Relaxed structures from a DFT study of Fe on Si's site in Si2N2O (Cmc21)

They can include metastable forms, forms that only their symmetry keeps from distorting, and reference structures, such as a clean host or a free molecule. Many lattices were held, and may come from another functional. Learned potentials proposed many of the starting structures, and made any amorphous part.

A supercell with the defect (1 Fe, 64 N, 32 O and 63 Si atoms, charge -1, net moment 5 μB), relaxed in HSE06:
160
Lattice="4.4423 8.2515 -9.7118 -4.4423 -8.2515 -9.7118 -13.327 -2.7505 0" pbc="T T T"
N -1.957 -0.678 -18.671
Si -11.76 -3.571 -16.997
Si -10.449 -0.823 -16.998
Si -7.31 -0.838 -16.997
Si -1.582 -0.821 -16.999
O -13.335 -3.89 -16.763
O -8.884 -1.164 -16.745
N -11.392 -2.054 -16.256
N -6.387 -2.082 -16.24
N -2.496 -2.071 -16.244
N -6.923 0.655 -16.219
N -1.959 0.683 -16.246
Si -10.472 -4.678 -14.57
Si -7.324 -4.67 -14.565
Si -11.767 -1.911 -14.584
Si -6.015 -1.929 -14.569
Si -2.865 -1.922 -14.572
Si -10.445 0.826 -14.563
Si -7.302 0.816 -14.561
Si -1.583 0.835 -14.578
O -8.896 -4.341 -14.342
O -4.44 -1.616 -14.33
O -8.875 1.136 -14.305
O -0.013 1.174 -14.344
N -10.803 -6.221 -13.867
N -11.411 -3.422 -13.856
N -6.394 -3.432 -13.81
N -2.477 -3.424 -13.812
N -10.837 -0.679 -13.814
N -6.926 -0.688 -13.801
N -1.954 -0.672 -13.819
N -6.395 2.073 -13.81
N -2.509 2.072 -13.819
Si -10.456 -6.334 -12.175
Si -11.75 -3.575 -12.169
Si -7.314 -6.322 -12.128
Si -6.005 -3.582 -12.141
Si -2.852 -3.574 -12.141
Si -10.46 -0.836 -12.137
Si -7.305 -0.84 -12.131
Si -1.573 -0.819 -12.147
Si -6.029 1.925 -12.141
Si -2.884 1.922 -12.148
Si -1.573 4.663 -12.146
Si 1.578 4.671 -12.143
O -8.88 -6.67 -11.915
O -13.332 -3.861 -11.917
O -4.426 -3.888 -11.917
O -8.881 -1.152 -11.907
O -4.456 1.616 -11.902
O 0.003 4.347 -11.913
N -10.815 -4.819 -11.551
N -15.275 -7.573 -11.379
N -11.372 -7.585 -11.397
N -6.902 -4.826 -11.374
N -11.388 -2.065 -11.386
N -6.365 -2.072 -11.379
N -2.466 -2.075 -11.381
N -10.822 0.684 -11.387
N -6.936 0.674 -11.383
N -1.987 0.672 -11.386
N -6.406 3.427 -11.379
N -2.495 3.423 -11.385
N 1.943 6.181 -11.386
Si -16.192 -10.173 -9.709
Si -14.894 -7.419 -9.71
Si -11.739 -7.446 -9.712
Si -6.014 -7.422 -9.711
Fe -10.401 -4.606 -9.718
Si -7.22 -4.632 -9.684
Si -11.811 -1.887 -9.711
Si -5.945 -1.914 -9.714
Si -2.825 -1.902 -9.709
Si -10.454 0.828 -9.711
Si -7.304 0.813 -9.711
Si -1.584 0.853 -9.722
Si -6.023 3.576 -9.711
Si -2.881 3.571 -9.714
Si -1.584 6.308 -9.715
Si 1.567 6.33 -9.714
O -0.045 1.313 -9.555
O -13.323 -7.12 -9.487
O -4.438 -7.113 -9.473
O -4.386 -1.506 -9.497
O -8.876 1.135 -9.467
O -4.451 3.913 -9.485
O -0.009 6.634 -9.474
O -8.684 -4.146 -9.324
N -11.418 -8.985 -8.967
N -15.276 -8.926 -8.955
N -6.911 -6.176 -8.952
N -6.18 -3.445 -8.968
N -10.849 -0.662 -8.954
N -6.917 -0.699 -8.965
N -1.882 -0.67 -8.95
N -6.387 2.064 -8.959
N -2.547 2.059 -8.955
N -6.939 4.821 -8.956
N -1.94 4.795 -8.959
N 1.957 4.828 -8.957
N -10.812 -6.293 -8.923
N -2.489 -3.42 -8.95
N -11.563 -3.339 -8.904
Si -10.465 -6.337 -7.287
Si -7.317 -6.313 -7.291
Si -11.793 -3.555 -7.262
Si -5.956 -3.582 -7.277
Si -2.844 -3.57 -7.272
Si -10.464 -0.836 -7.288
Si -7.312 -0.848 -7.3
Si -1.565 -0.811 -7.262
Si -6.031 1.921 -7.282
Si -2.891 1.926 -7.278
Si -1.571 4.663 -7.285
Si 1.579 4.669 -7.286
O -8.886 -1.159 -7.062
O -8.88 -6.617 -6.997
O -4.398 -3.911 -6.959
O -4.46 1.604 -7.023
O 0.005 4.346 -7.046
O -13.35 -3.883 -6.905
N -6.953 0.666 -6.551
N -15.237 -7.56 -6.53
N -10.862 -4.821 -6.53
N -6.907 -4.814 -6.534
N -11.377 -2.055 -6.493
N -6.375 -2.076 -6.535
N -2.505 -2.054 -6.529
N -10.824 0.681 -6.528
N -1.963 0.695 -6.52
N -6.402 3.432 -6.537
N -2.501 3.43 -6.526
Si -10.468 -4.672 -4.87
Si -7.317 -4.672 -4.872
Si -6.016 -1.933 -4.859
Si -2.871 -1.92 -4.855
Si -10.453 0.827 -4.857
Si -7.309 0.808 -4.877
Si -11.757 -1.916 -4.837
Si -1.58 0.838 -4.848
O -8.89 -4.351 -4.637
O -4.445 -1.613 -4.606
O -8.879 1.136 -4.619
O -0.007 1.15 -4.595
N -11.376 -3.427 -4.09
N -6.393 -3.439 -4.104
N -2.482 -3.427 -4.102
N -10.84 -0.669 -4.086
N -6.946 -0.698 -4.112
N -1.959 -0.673 -4.097
N -2.499 2.079 -4.093
Si -11.758 -3.577 -2.425
Si -10.455 -0.827 -2.422
Si -7.309 -0.833 -2.434
Si -1.58 -0.823 -2.427
O -13.333 -3.896 -2.189
O -8.884 -1.158 -2.193
N -11.377 -2.071 -1.668
N -6.392 -2.085 -1.679
N -1.946 0.681 -1.67
